Relaxed crystal structures

CoNbO4 (P2/c), relaxed in r2SCAN:
{"group": "P2/c", "cell": {"a": 4.485, "b": 5.444, "c": 4.91, "beta": 87.53}, "sites": [["Co", "2f", 0.5, 0.6408, 0.25], ["Nb", "2e", 0, 0.1836, 0.25], ["O", "4g", 0.2342, 0.1163, 0.9139], ["O", "4g", 0.2775, 0.3911, 0.4312]]}

CuNb2O6 (Pbcn), relaxed in r2SCAN:
{"group": "Pbcn", "cell": {"a": 14.132, "b": 5.605, "c": 5.138}, "sites": [["Cu", "4c", 0, 0.1693, 0.25], ["Nb", "8d", 0.1594, 0.3152, 0.7106], ["O", "8d", 0.0919, 0.399, 0.3917], ["O", "8d", 0.0843, 0.0901, 0.8448], ["O", "8d", 0.2592, 0.1312, 0.5366]]}

TlNbO4 (P2/c), relaxed in PBE0:
{"group": "P2/c", "cell": {"a": 4.969, "b": 5.894, "c": 5.201, "beta": 91.8}, "sites": [["Tl", "2f", 0.5, 0.6932, 0.25], ["Nb", "2e", 0, 0.1772, 0.25], ["O", "4g", 0.2076, 0.0982, 0.9451], ["O", "4g", 0.254, 0.3761, 0.3953]]}

TlNbO4 (P21212), relaxed in r2SCAN:
{"group": "P2_12_12", "cell": {"a": 5.107, "b": 4.989, "c": 6.101}, "sites": [["Tl", "2b", 0, 0.5, 0.4719], ["Nb", "2a", 0, 0, 0.9359], ["O", "4c", 0.208, 0.2321, 0.1162], ["O", "4c", 0.3225, 0.6972, 0.324]]}
